Relaxed structures: ZrSi on AlAs(110)

The contact is strained to fit the semiconductor's face, in one or more orientations, and the learned potential PET-MAD chose the terminations. DFT then relaxed each cell, with the semiconductor's middle held.

A periodic cell with two interfaces (Al22As26Si12Zr16), relaxed in r2SCAN:
76
Lattice="4.0138 5.6763 0 -4.0138 5.6763 0 2.0017 1.2549 36.292" pbc="T T T"
Al -2.007 2.838 0
Al 2.007 2.838 0
As 0 4.257 0
As 0 9.934 0
Al 0 5.676 2.007
Al 4.014 5.676 2.007
As -2.007 7.095 2.007
As 2.007 7.095 2.007
Al 2.007 2.838 4.014
As 0 4.257 4.014
Al 2.007 8.515 4.014
As 0 9.934 4.014
Al 0 5.676 6.021
Al 4.014 5.676 6.021
As -2.007 7.095 6.021
As 2.007 7.095 6.021
As -0.001 4.195 7.95
As -0.001 9.871 7.95
Al 2.006 2.789 8.105
Al 2.006 8.465 8.105
Al -0.002 5.641 9.871
Al 4.012 5.641 9.871
As -2.009 7.139 10.199
As 2.005 7.14 10.199
As -0.005 4.358 11.913
As -0.005 10.034 11.913
Zr -0.005 1.586 12.458
Zr -0.005 7.263 12.458
Zr -2.011 4.422 13.713
Zr 2.002 4.422 13.713
Si -2.012 7.142 14.391
Si 2.002 7.142 14.391
Si -0.004 2.959 15.091
Si -0.004 8.635 15.091
Zr -0.005 5.8 15.944
Zr 4.009 5.799 15.944
Zr 2.003 2.934 17.003
Zr 2.003 8.611 17.003
Si -2.011 5.847 17.859
Si 2.002 5.847 17.859
Si -0.005 4.299 18.443
Si -0.005 9.975 18.443
Zr -0.005 7.209 19.297
Zr 4.009 7.209 19.297
Zr 2.002 4.344 20.363
Zr 2.002 10.02 20.363
Si -2.012 7.182 21.205
Si 2.002 7.182 21.205
Si -0.005 2.997 21.905
Si -0.005 8.674 21.905
Zr -0.005 5.718 22.589
Zr 4.009 5.718 22.589
Zr 2.002 2.826 23.839
Zr 2.002 8.503 23.839
As 2.002 5.575 24.388
As 2.002 11.252 24.388
As -0.003 8.395 26.094
As 4.011 8.395 26.094
Al -2.009 6.889 26.415
Al 2.004 6.889 26.415
Al -0.004 4.04 28.188
Al -0.004 9.717 28.188
As 2.003 5.447 28.34
As 2.003 11.124 28.34
Al -2.012 6.931 30.271
Al 2.002 6.931 30.271
As -0.005 8.35 30.271
As 4.009 8.35 30.271
Al -0.005 4.093 32.278
As 2.002 5.512 32.278
Al -0.005 9.769 32.278
As 2.002 11.189 32.278
Al -2.012 6.931 34.285
Al 2.002 6.931 34.285
As -0.005 8.35 34.285
As 4.009 8.35 34.285
